Relaxed surfaces of Sb2S3 (P21/c)

Miller indices refer to the conventional cell with roughly a = 4.2 Å, b = 9.9 Å, c = 13.2 Å, beta = 108.4°. A slab's termination, or an adsorbate's site, needn't be the most stable one. Unless it was free, the lattice is the bulk crystal's, which may come from another functional.

A (010) slab (24 S and 16 Sb atoms), relaxed in r2SCAN+rVV10:
40
Lattice="4.2479 0 0 -0.108 12.5049 0 0 0 31.9266" pbc="T T F"
S -0.013 8.238 7.133
S 4.232 1.218 7.151
Sb 2.615 2.976 7.847
Sb 2.603 6.489 7.766
S 1.869 10.977 8.214
S 4.047 4.732 8.898
Sb 0.492 0.142 9.284
Sb 0.45 9.209 9.352
S 2.121 7.483 9.938
S 2.091 1.948 10.017
S 2.009 4.98 12.097
S 1.996 10.601 12.059
Sb 3.675 3.282 12.769
Sb 3.62 12.355 12.803
S 0.083 7.797 13.084
S 2.254 1.54 13.92
Sb 1.55 6.107 14.209
Sb 1.502 9.534 14.249
S 4.082 11.231 14.916
S 4.173 4.349 14.959
S 0.058 1.274 17.01
S -0.033 8.156 16.968
Sb 2.637 2.971 17.677
Sb 2.59 6.398 17.718
S 1.885 10.965 18.006
S 4.056 4.708 18.842
Sb 0.52 0.15 19.124
Sb 0.465 9.223 19.158
S 2.131 7.525 19.829
S 2.144 1.904 19.867
S 2.049 10.556 21.909
S 2.019 5.022 21.989
Sb 3.69 3.296 22.575
Sb 3.648 12.363 22.643
S 0.093 7.773 23.029
S 2.271 1.528 23.712
Sb 1.524 9.529 24.079
Sb 1.537 6.016 24.161
S 4.153 4.267 24.794
S -0.092 11.287 24.775
